Relaxed structures from a DFT study of interstitial B at the 90° Shockley partial in Si (Fd-3m)

They can include metastable forms and reference structures, such as a clean host or a free molecule. Learned potentials proposed many of the starting structures, and made any amorphous part.

The defect in the dipole's cell (BSi576, charge +1), relaxed in r2SCAN:
577
Lattice="18.8602 -18.9094 0.0129 21.0645 18.9094 -0.0214 0 0 15.3992" pbc="T T T"
Si 19.644 -16.149 0.029
Si 21.832 -15.35 0.026
Si 15.079 -12.985 0.022
Si 21.737 -12.995 0.017
Si 17.3 -12.195 0.023
Si 23.921 -12.171 0.012
Si 10.552 -9.862 0.024
Si 17.264 -9.831 0.016
Si 23.887 -9.833 0.005
Si 19.49 -9.049 0.012
Si 19.518 -6.689 0.009
Si 28.307 -6.001 0.003
Si 8.259 -5.883 0.015
Si 15.07 -5.893 0.006
Si 21.746 -5.902 0.003
Si 34.783 -3.597 0.019
Si 8.185 -3.51 0.004
Si 15.167 -3.527 0.003
Si 21.852 -3.543 0.001
Si 3.679 -2.758 0.028
Si 17.44 -2.753 0.001
Si 30.761 -0.691 0.039
Si 17.741 -0.404 0.009
Si 36.689 -0.401 0.004
Si 1.092 0.399 0.046
Si 34.46 0.391 -0.005
Si 20.263 2.75 0.002
Si 34.026 2.732 0.023
Si 7.343 2.79 0.004
Si 13.747 2.896 0.015
Si 29.349 3.407 0.044
Si 22.515 3.543 0
Si 15.955 3.609 0.004
Si 36.238 3.562 0.015
Si 29.378 5.816 0.026
Si 16.016 5.945 0.007
Si 22.62 5.902 0.001
Si 31.62 6.645 0.012
Si 18.225 6.716 0.001
Si 24.866 6.673 0.006
Si 24.895 9.042 0.005
Si 18.246 9.063 0.007
Si 13.841 9.841 0.023
Si 27.13 9.825 0.017
Si 20.454 9.852 0.001
Si 20.42 12.208 0.004
Si 27.103 12.202 0.006
Si 16.003 12.967 0.007
Si 22.63 12.995 0.002
Si 22.535 15.353 0.004
Si 18.091 16.146 0.008
Si 30.499 -2.979 0.073
Si 3.355 -0.398 0.091
Si 7.633 0.427 0.077
Si 13.811 12.18 0.055
Si 13.348 0.614 0.261
Si 11.137 0.617 1.256
B 31.552 -0.175 1.702
Si 11.718 -3.423 1.808
Si 27.736 -0.481 1.846
Si 23.334 0.386 1.846
Si 10.581 2.868 1.76
Si 18.429 -12.982 1.945
Si 25.027 -12.96 1.924
Si 13.914 -12.242 1.95
Si 20.635 -12.195 1.94
Si 13.899 -9.852 1.936
Si 20.598 -9.839 1.934
Si 27.187 -9.819 1.903
Si 16.138 -9.055 1.943
Si 29.407 -9.094 1.922
Si 9.433 -9.039 1.948
Si 22.806 -9.044 1.932
Si 29.396 -6.772 1.928
Si 16.167 -6.68 1.942
Si 22.831 -6.694 1.928
Si 9.435 -6.635 1.935
Si 18.414 -5.903 1.935
Si 25.047 -5.917 1.918
Si 11.686 -5.822 1.872
Si 25.138 -3.564 1.915
Si 18.517 -3.54 1.935
Si 20.769 -2.75 1.921
Si 27.368 -2.821 1.94
Si 14.055 -2.699 1.907
Si 33.473 -0.468 1.948
Si 21.055 -0.4 1.902
Si 37.722 0.415 1.937
Si 23.63 2.735 1.909
Si 4.079 2.761 1.941
Si 16.968 2.759 1.932
Si 25.929 3.478 1.907
Si 6.231 3.607 1.908
Si 19.194 3.55 1.927
Si 12.714 3.731 1.919
Si 32.741 5.815 1.938
Si 19.297 5.906 1.926
Si 25.996 5.858 1.917
Si 12.736 6.038 1.927
Si 14.949 6.745 1.93
Si 21.522 6.699 1.924
Si 8.345 6.767 1.861
Si 28.271 9.025 1.938
Si 14.95 9.075 1.939
Si 21.555 9.059 1.927
Si 23.781 9.845 1.926
Si 17.149 9.856 1.929
Si 17.112 12.201 1.933
Si 23.755 12.211 1.929
Si 19.305 12.995 1.929
Si 25.978 13.008 1.93
Si 19.207 15.346 1.929
Si 21.395 16.146 1.926
Si 21.089 18.506 1.937
Si 16.332 -16.134 1.957
Si 18.534 -15.338 1.955
Si 31.572 -5.948 2.005
Si 4.833 -3.535 1.956
Si 33.711 -2.824 1.957
Si 7.057 -2.706 1.961
Si 14.529 -0.371 2.006
Si 4.484 0.415 2.011
Si 16.746 0.404 1.954
Si 30.461 2.631 2.013
Si 32.787 3.402 1.958
Si 28.257 6.621 1.957
Si 31.528 -3.596 2.081
Si 6.795 -0.34 2.113
Si 29.895 0.324 2.586
Si 11.234 -0.341 3.463
Si 26.57 0.338 3.731
Si 9.471 3.682 3.696
Si 26.087 -9.075 3.835
Si 26.085 -6.749 3.845
Si 12.792 -6.627 3.828
Si 21.846 -3.549 3.841
Si 24.075 -2.762 3.834
Si 10.658 -2.647 3.756
Si 24.328 -0.411 3.793
Si 13.687 2.783 3.824
Si 20.274 2.751 3.846
Si 22.527 3.54 3.832
Si 22.63 5.904 3.841
Si 9.452 6.007 3.763
Si 18.208 6.694 3.848
Si 24.878 6.68 3.836
Si 11.645 6.773 3.848
Si 18.235 9.045 3.849
Si 24.912 9.058 3.843
Si 27.146 12.251 3.849
Si 19.652 -16.143 3.881
Si 21.838 -15.342 3.877
Si 15.085 -12.988 3.872
Si 21.737 -12.991 3.866
Si 17.305 -12.199 3.87
Si 23.929 -12.196 3.858
Si 10.551 -9.865 3.869
Si 23.888 -9.854 3.854
Si 17.269 -9.837 3.863
Si 19.493 -9.054 3.859
Si 12.779 -9.026 3.852
Si 19.52 -6.695 3.854
Si 28.3 -6.051 3.853
Si 15.054 -5.866 3.864
Si 21.744 -5.903 3.85
Si 8.321 -5.803 3.868
Si 28.314 -3.746 3.868
Si 34.808 -3.588 3.886
Si 15.126 -3.49 3.868
Si 8.309 -3.388 3.859
Si 3.655 -2.766 3.872
Si 17.419 -2.74 3.86
Si 3.338 -0.405 3.88
Si 17.722 -0.391 3.912
Si 36.694 -0.399 3.873
Si 1.106 0.407 3.865
Si 13.432 0.427 3.899
Si 19.993 0.399 3.856
Si 34.457 0.398 3.87
Si 27.011 2.674 3.86
Si 34.033 2.738 3.878
Si 7.298 2.892 3.86
Si 15.903 3.557 3.851
Si 36.246 3.561 3.86
Si 29.373 5.809 3.904
Si 15.993 5.91 3.852
Si 31.618 6.641 3.864
Si 11.639 9.093 3.853
Si 13.85 9.837 3.863
Si 20.444 9.841 3.851
Si 27.151 9.858 3.853
Si 13.83 12.167 3.887
Si 20.412 12.197 3.852
Si 16.014 12.974 3.862
Si 22.619 12.986 3.851
Si 22.518 15.343 3.851
Si 18.113 16.149 3.86
Si 29.353 3.395 3.968
Si 30.427 -2.845 4.051
Si 7.704 0.602 4.129
Si 29.842 -0.637 4.742
Si 9.909 0.607 5.127
Si 27.62 -0.634 5.572
Si 10.448 2.85 5.628
Si 11.708 -3.432 5.74
Si 23.303 0.403 5.734
Si 8.358 6.745 5.712
Si 16.322 -16.143 5.813
Si 18.525 -15.347 5.809
Si 18.422 -12.99 5.799
Si 25.025 -12.947 5.797
Si 13.951 -12.195 5.795
Si 20.629 -12.205 5.794
Si 20.587 -9.851 5.788
Si 13.919 -9.821 5.777
Si 27.193 -9.833 5.756
Si 22.793 -9.064 5.778
Si 29.399 -9.072 5.789
Si 9.43 -9.045 5.793
Si 16.154 -9.041 5.785
Si 29.396 -6.751 5.796
Si 16.18 -6.675 5.779
Si 22.806 -6.72 5.778
Si 9.433 -6.644 5.79
Si 25.015 -5.956 5.77
Si 31.599 -6.002 5.833
Si 18.423 -5.902 5.778
Si 11.68 -5.829 5.766
Si 4.817 -3.551 5.787
Si 25.061 -3.624 5.772
Si 18.528 -3.543 5.773
Si 27.264 -2.921 5.769
Si 33.707 -2.792 5.801
Si 7.026 -2.709 5.776
Si 14.016 -2.693 5.816
Si 20.778 -2.749 5.767
Si 21.064 -0.4 5.768
Si 33.452 -0.429 5.783
Si 4.317 0.407 5.835
Si 16.59 0.41 5.838
Si 37.772 0.414 5.785
Si 4.082 2.771 5.791
Si 16.956 2.752 5.777
Si 23.604 2.751 5.764
Si 19.191 3.543 5.768
Si 25.881 3.519 5.758
Si 32.878 3.531 5.813
Si 6.239 3.628 5.804
Si 12.662 3.583 5.751
Si 12.706 5.928 5.757
Si 19.296 5.902 5.771
Si 25.977 5.887 5.767
Si 32.793 5.898 5.79
Si 14.915 6.703 5.775
Si 21.524 6.69 5.767
Si 28.232 6.658 5.796
Si 14.934 9.045 5.784
Si 28.261 9.047 5.781
Si 21.555 9.05 5.772
Si 17.142 9.825 5.773
Si 23.78 9.833 5.77
Si 17.117 12.169 5.774
Si 23.749 12.198 5.772
Si 19.307 12.986 5.779
Si 25.97 12.994 5.772
Si 19.219 15.341 5.782
Si 21.408 16.146 5.782
Si 21.151 18.513 5.789
Si 31.581 -3.681 5.887
Si 6.527 -0.374 5.89
Si 14.267 -0.332 5.944
Si 30.658 2.689 5.894
Si 31.278 0.396 6.221
Si 9.814 -0.373 7.312
Si 26.684 0.345 7.53
Si 10.407 -2.681 7.599
Si 24.395 -0.41 7.627
Si 9.467 3.672 7.588
Si 9.443 5.994 7.639
Si 19.652 -16.147 7.735
Si 21.838 -15.346 7.729
Si 15.077 -12.99 7.726
Si 21.743 -12.99 7.719
Si 17.298 -12.198 7.724
Si 23.927 -12.163 7.713
Si 10.549 -9.857 7.722
Si 17.262 -9.833 7.716
Si 23.897 -9.822 7.706
Si 19.487 -9.051 7.712
Si 12.785 -9.047 7.703
Si 26.105 -9.044 7.681
Si 12.813 -6.662 7.678
Si 19.512 -6.691 7.709
Si 26.122 -6.705 7.692
Si 8.258 -5.882 7.713
Si 15.069 -5.892 7.705
Si 21.738 -5.904 7.703
Si 28.335 -5.941 7.713
Si 28.379 -3.597 7.717
Si 34.813 -3.634 7.698
Si 8.184 -3.509 7.703
Si 15.166 -3.526 7.702
Si 21.835 -3.545 7.701
Si 3.681 -2.76 7.731
Si 17.439 -2.752 7.698
Si 24.064 -2.756 7.69
Si 17.741 -0.402 7.704
Si 36.733 -0.411 7.703
Si 19.98 0.402 7.679
Si 34.52 0.37 7.682
Si 27.013 2.697 7.655
Si 34.027 2.71 7.738
Si 7.342 2.788 7.705
Si 20.261 2.751 7.697
Si 13.748 2.894 7.712
Si 29.324 3.446 7.727
Si 22.511 3.544 7.691
Si 15.956 3.609 7.7
Si 36.236 3.555 7.724
Si 29.36 5.84 7.713
Si 16.017 5.945 7.7
Si 22.618 5.903 7.696
Si 11.648 6.734 7.678
Si 18.227 6.715 7.698
Si 24.863 6.675 7.696
Si 31.609 6.652 7.707
Si 24.892 9.043 7.7
Si 11.645 9.055 7.683
Si 18.247 9.062 7.702
Si 13.85 9.818 7.715
Si 20.456 9.848 7.7
Si 27.127 9.829 7.708
Si 13.829 12.149 7.742
Si 20.422 12.203 7.704
Si 27.102 12.204 7.702
Si 16.02 12.941 7.695
Si 22.631 12.992 7.702
Si 22.537 15.35 7.707
Si 18.109 16.134 7.704
Si 30.593 -2.856 7.837
Si 3.365 -0.4 7.806
Si 1.109 0.401 7.772
Si 7.63 0.426 7.778
Si 13.352 0.613 7.96
Si 31.158 -0.619 8.361
Si 11.139 0.615 8.954
Si 33.33 -0.611 9.434
Si 11.72 -3.421 9.507
Si 27.551 -0.433 9.53
Si 10.582 2.865 9.459
Si 18.426 -12.987 9.646
Si 25.026 -12.963 9.623
Si 13.898 -12.251 9.646
Si 20.632 -12.198 9.641
Si 13.892 -9.858 9.635
Si 20.595 -9.843 9.633
Si 27.184 -9.828 9.601
Si 16.132 -9.06 9.642
Si 29.403 -9.11 9.617
Si 9.43 -9.034 9.646
Si 22.802 -9.046 9.631
Si 29.396 -6.793 9.618
Si 16.162 -6.684 9.642
Si 22.825 -6.696 9.625
Si 9.434 -6.631 9.634
Si 18.408 -5.906 9.635
Si 25.039 -5.916 9.614
Si 11.686 -5.819 9.572
Si 25.121 -3.565 9.611
Si 18.508 -3.542 9.636
Si 33.747 -2.902 9.64
Si 20.755 -2.75 9.622
Si 27.335 -2.793 9.63
Si 14.057 -2.697 9.607
Si 21.027 -0.398 9.608
Si 23.289 0.396 9.557
Si 23.612 2.743 9.609
Si 4.081 2.758 9.643
Si 16.97 2.761 9.632
Si 32.732 3.387 9.64
Si 25.904 3.497 9.603
Si 6.232 3.605 9.609
Si 19.197 3.551 9.628
Si 12.716 3.727 9.618
Si 32.722 5.805 9.628
Si 19.298 5.907 9.627
Si 25.985 5.873 9.615
Si 12.738 6.033 9.625
Si 28.243 6.645 9.646
Si 14.953 6.736 9.628
Si 21.524 6.697 9.625
Si 8.343 6.76 9.559
Si 28.264 9.04 9.634
Si 14.956 9.061 9.636
Si 21.555 9.057 9.628
Si 17.153 9.848 9.63
Si 23.781 9.841 9.627
Si 17.116 12.191 9.634
Si 23.755 12.207 9.63
Si 19.308 12.988 9.631
Si 25.979 13.003 9.632
Si 19.209 15.338 9.631
Si 21.395 16.141 9.631
Si 16.331 -16.145 9.66
Si 18.532 -15.343 9.657
Si 31.59 -6.035 9.7
Si 31.58 -3.716 9.75
Si 4.833 -3.539 9.658
Si 7.057 -2.708 9.663
Si 14.535 -0.37 9.707
Si 4.489 0.413 9.721
Si 16.753 0.406 9.656
Si 37.702 0.403 9.656
Si 30.373 2.659 9.704
Si 21.079 18.499 9.655
Si 6.799 -0.341 9.818
Si 29.736 0.36 9.885
Si 11.237 -0.341 11.163
Si 26.494 0.371 11.446
Si 9.472 3.678 11.395
Si 26.084 -9.081 11.531
Si 26.08 -6.755 11.536
Si 12.791 -6.626 11.527
Si 28.294 -6.061 11.533
Si 21.737 -5.907 11.548
Si 28.312 -3.756 11.527
Si 21.833 -3.552 11.54
Si 24.056 -2.761 11.528
Si 10.659 -2.647 11.456
Si 24.279 -0.406 11.507
Si 36.558 -0.422 11.534
Si 34.234 0.333 11.453
Si 33.986 2.707 11.543
Si 13.689 2.784 11.526
Si 22.525 3.541 11.541
Si 36.214 3.534 11.548
Si 22.63 5.905 11.546
Si 9.452 6.001 11.461
Si 24.878 6.682 11.544
Si 11.645 6.763 11.546
Si 11.638 9.08 11.548
Si 24.911 9.058 11.548
Si 19.651 -16.147 11.582
Si 21.836 -15.344 11.578
Si 15.065 -13.008 11.566
Si 21.735 -12.994 11.566
Si 17.289 -12.213 11.567
Si 23.926 -12.2 11.557
Si 10.548 -9.862 11.566
Si 23.885 -9.858 11.552
Si 17.26 -9.848 11.561
Si 19.485 -9.061 11.557
Si 12.777 -9.025 11.55
Si 19.514 -6.701 11.553
Si 15.053 -5.866 11.565
Si 8.322 -5.804 11.569
Si 34.808 -3.614 11.593
Si 15.125 -3.489 11.569
Si 8.311 -3.389 11.56
Si 3.653 -2.77 11.574
Si 17.418 -2.739 11.564
Si 3.333 -0.409 11.586
Si 17.722 -0.389 11.621
Si 1.097 0.403 11.573
Si 13.435 0.427 11.599
Si 19.994 0.4 11.573
Si 26.974 2.7 11.56
Si 20.273 2.751 11.551
Si 7.299 2.889 11.56
Si 29.299 3.458 11.632
Si 15.905 3.558 11.554
Si 29.351 5.847 11.597
Si 15.994 5.911 11.557
Si 31.608 6.645 11.556
Si 18.208 6.694 11.552
Si 18.234 9.046 11.556
Si 13.856 9.803 11.568
Si 20.444 9.839 11.555
Si 27.151 9.857 11.558
Si 13.841 12.122 11.59
Si 20.41 12.196 11.557
Si 27.147 12.249 11.553
Si 16.014 12.954 11.57
Si 22.618 12.983 11.554
Si 22.516 15.339 11.555
Si 18.102 16.143 11.558
Si 30.449 -2.9 11.653
Si 7.711 0.6 11.83
Si 29.84 -0.649 12.002
Si 9.913 0.607 12.828
Si 27.699 -0.63 13.165
Si 10.45 2.851 13.329
Si 11.709 -3.432 13.441
Si 27.275 -2.911 13.421
Si 37.683 0.399 13.448
Si 8.356 6.738 13.41
Si 16.304 -16.149 13.5
Si 18.513 -15.354 13.502
Si 18.414 -12.996 13.495
Si 25.022 -12.95 13.495
Si 13.947 -12.197 13.49
Si 20.623 -12.209 13.491
Si 20.584 -9.853 13.485
Si 13.917 -9.823 13.474
Si 27.188 -9.841 13.451
Si 22.791 -9.065 13.475
Si 29.395 -9.086 13.482
Si 9.431 -9.047 13.495
Si 16.152 -9.043 13.484
Si 29.382 -6.769 13.479
Si 16.18 -6.676 13.478
Si 22.806 -6.718 13.473
Si 9.434 -6.645 13.491
Si 25.016 -5.953 13.46
Si 31.588 -6.033 13.516
Si 18.424 -5.902 13.479
Si 11.68 -5.83 13.466
Si 31.556 -3.715 13.525
Si 4.818 -3.554 13.488
Si 25.067 -3.616 13.453
Si 18.53 -3.544 13.476
Si 33.678 -2.811 13.499
Si 7.027 -2.71 13.476
Si 14.016 -2.693 13.518
Si 20.78 -2.75 13.473
Si 33.369 -0.454 13.509
Si 21.072 -0.401 13.488
Si 4.322 0.406 13.532
Si 16.588 0.411 13.543
Si 23.318 0.4 13.469
Si 31.144 0.452 13.509
Si 4.082 2.769 13.489
Si 16.956 2.753 13.482
Si 23.605 2.75 13.475
Si 30.619 2.761 13.525
Si 19.191 3.543 13.473
Si 25.881 3.521 13.476
Si 32.868 3.533 13.49
Si 6.239 3.625 13.503
Si 12.662 3.585 13.453
Si 12.706 5.929 13.46
Si 19.296 5.902 13.475
Si 25.978 5.888 13.479
Si 32.788 5.901 13.48
Si 14.916 6.702 13.483
Si 21.524 6.69 13.472
Si 28.234 6.656 13.512
Si 14.933 9.043 13.499
Si 28.261 9.045 13.492
Si 21.555 9.05 13.476
Si 17.139 9.829 13.483
Si 23.781 9.832 13.475
Si 17.11 12.174 13.489
Si 23.75 12.197 13.475
Si 19.3 12.991 13.482
Si 25.971 12.992 13.476
Si 19.207 15.347 13.486
Si 21.398 16.146 13.482
Si 21.095 18.508 13.472
Si 6.53 -0.375 13.589
Si 14.266 -0.332 13.646
Si 9.816 -0.373 15.012
Si 26.835 0.311 15.219
Si 10.407 -2.681 15.299
Si 24.485 -0.42 15.33
Si 9.467 3.675 15.287
Si 9.443 5.998 15.339
Si 26.093 -9.064 15.378
Si 12.788 -9.048 15.402
Si 12.814 -6.663 15.377
Si 26.094 -6.731 15.387
Si 28.292 -3.676 15.384
Si 24.09 -2.757 15.386
Si 19.982 0.4 15.388
Si 27.042 2.677 15.357
Si 11.647 6.74 15.379
Si 11.641 9.063 15.385
